Relaxed structures: Fm-3m SnTe(100) on C2/m As2Te3(201)

8 cells of SnTe(100) on 3 of As2Te3(201), with [010] along [010]; the film is strained by +1.7% and −4.8% in the plane and +0.4% along its normal. The learned potential PET-MAD placed the film on the substrate, for up to three pairs of terminations. DFT then relaxed up to 6 Å on each side of the interface, with the rest of the substrate held and the rest of the film rigid, and the same atoms of each slab alone.

The strained slab of Fm-3m SnTe(100) alone (56 Sn and 56 Te atoms), relaxed in r2SCAN+rVV10:
112
Lattice="-12.0649 0 0 -6.0325 -12.8839 0 0 0 33.6" pbc="T T F"
Te -16.37 -9.905 7.298
Te -10.338 -9.905 7.298
Te -13.353 -6.685 7.298
Te -7.321 -6.683 7.298
Te -10.337 -3.463 7.298
Te -4.305 -3.463 7.297
Te -7.321 -0.242 7.298
Te -1.29 -0.242 7.298
Sn -13.349 -9.718 7.412
Sn -7.317 -9.717 7.412
Sn -10.332 -6.497 7.412
Sn -4.299 -6.496 7.411
Sn -13.349 -3.276 7.412
Sn -7.316 -3.275 7.412
Sn -10.333 -0.054 7.412
Sn -4.301 -0.054 7.413
Sn -16.363 -9.821 10.331
Sn -10.331 -9.821 10.332
Sn -13.348 -6.601 10.332
Sn -7.316 -6.6 10.332
Sn -10.332 -3.38 10.332
Sn -4.3 -3.38 10.332
Sn -7.313 -0.158 10.332
Sn -1.281 -0.159 10.332
Te -13.348 -9.892 10.41
Te -7.315 -9.892 10.41
Te -10.332 -6.671 10.411
Te -4.299 -6.671 10.41
Te -13.349 -3.45 10.41
Te -7.316 -3.45 10.41
Te -10.33 -0.229 10.41
Te -4.298 -0.229 10.411
Te -16.361 -9.835 13.616
Sn -13.345 -9.835 13.616
Te -10.328 -9.835 13.616
Sn -7.312 -9.835 13.616
Te -13.345 -6.614 13.616
Sn -10.328 -6.614 13.616
Te -7.312 -6.614 13.616
Sn -4.296 -6.614 13.616
Sn -13.345 -3.393 13.616
Te -10.328 -3.393 13.616
Sn -7.312 -3.393 13.616
Te -4.296 -3.393 13.616
Sn -10.328 -0.172 13.616
Te -7.312 -0.172 13.616
Sn -4.296 -0.172 13.616
Te -1.28 -0.172 13.616
Sn -16.361 -9.835 16.796
Te -13.345 -9.835 16.796
Sn -10.328 -9.835 16.796
Te -7.312 -9.835 16.796
Sn -13.345 -6.614 16.796
Te -10.328 -6.614 16.796
Sn -7.312 -6.614 16.796
Te -4.296 -6.614 16.796
Te -13.345 -3.393 16.796
Sn -10.328 -3.393 16.796
Te -7.312 -3.393 16.796
Sn -4.296 -3.393 16.796
Te -10.328 -0.172 16.796
Sn -7.312 -0.172 16.796
Te -4.296 -0.172 16.796
Sn -1.28 -0.172 16.796
Te -16.361 -9.835 19.976
Sn -13.345 -9.835 19.976
Te -10.328 -9.835 19.976
Sn -7.312 -9.835 19.976
Te -13.345 -6.614 19.976
Sn -10.328 -6.614 19.976
Te -7.312 -6.614 19.976
Sn -4.296 -6.614 19.976
Sn -13.345 -3.393 19.976
Te -10.328 -3.393 19.976
Sn -7.312 -3.393 19.976
Te -4.296 -3.393 19.976
Sn -10.328 -0.172 19.976
Te -7.312 -0.172 19.976
Sn -4.296 -0.172 19.976
Te -1.28 -0.172 19.976
Te -13.347 -9.848 23.191
Te -7.314 -9.848 23.191
Te -10.33 -6.627 23.191
Te -4.298 -6.627 23.191
Te -13.347 -3.406 23.191
Te -7.314 -3.406 23.191
Te -10.33 -0.185 23.191
Te -4.298 -0.185 23.191
Sn -16.366 -9.832 23.259
Sn -10.334 -9.832 23.259
Sn -13.35 -6.611 23.259
Sn -7.317 -6.611 23.259
Sn -10.334 -3.39 23.259
Sn -4.301 -3.39 23.259
Sn -7.317 -0.169 23.259
Sn -1.285 -0.169 23.259
Sn -13.348 -9.832 26.187
Sn -7.316 -9.832 26.187
Sn -10.332 -6.611 26.187
Sn -4.3 -6.611 26.187
Sn -13.348 -3.39 26.187
Sn -7.316 -3.39 26.187
Sn -10.332 -0.17 26.187
Sn -4.3 -0.17 26.187
Te -16.361 -9.851 26.321
Te -10.329 -9.851 26.321
Te -13.345 -6.63 26.321
Te -7.312 -6.63 26.321
Te -10.329 -3.409 26.321
Te -4.296 -3.409 26.321
Te -7.312 -0.188 26.321
Te -1.28 -0.188 26.321
